Relaxed structures from a DFT study of the gas-phase ligand exchange HfF4 + Zn(C2H5)2 → Hf(C2H5)F3 + Zn(C2H5)F

They can include metastable forms and fragments. Learned potentials proposed many of the starting structures.

The reactants' complex (4 C, 4 F, 10 H, 1 Hf and 1 Zn atoms, singlet), relaxed in ωB97X-D3(BJ):
20
pbc="F F F"
Hf -0.081 -1.885 -0.908
F 1.344 -1.146 0.183
F -0.787 -0.55 -2.111
F -1.173 -3.356 -0.326
F 1.011 -2.821 -2.158
Zn -0.288 0.863 0.213
C -1.57 -0.555 0.821
H -2.164 -1.194 0.136
H -2.345 0.191 1.082
C -1.185 -1.334 2.091
H -0.427 -2.114 1.91
H -0.748 -0.662 2.847
H -2.052 -1.839 2.545
C 0.805 2.402 -0.243
H 1.308 2.768 0.669
H 0.149 3.224 -0.579
C 1.844 2.069 -1.327
H 2.527 1.267 -1.002
H 2.466 2.944 -1.582
H 1.365 1.729 -2.26
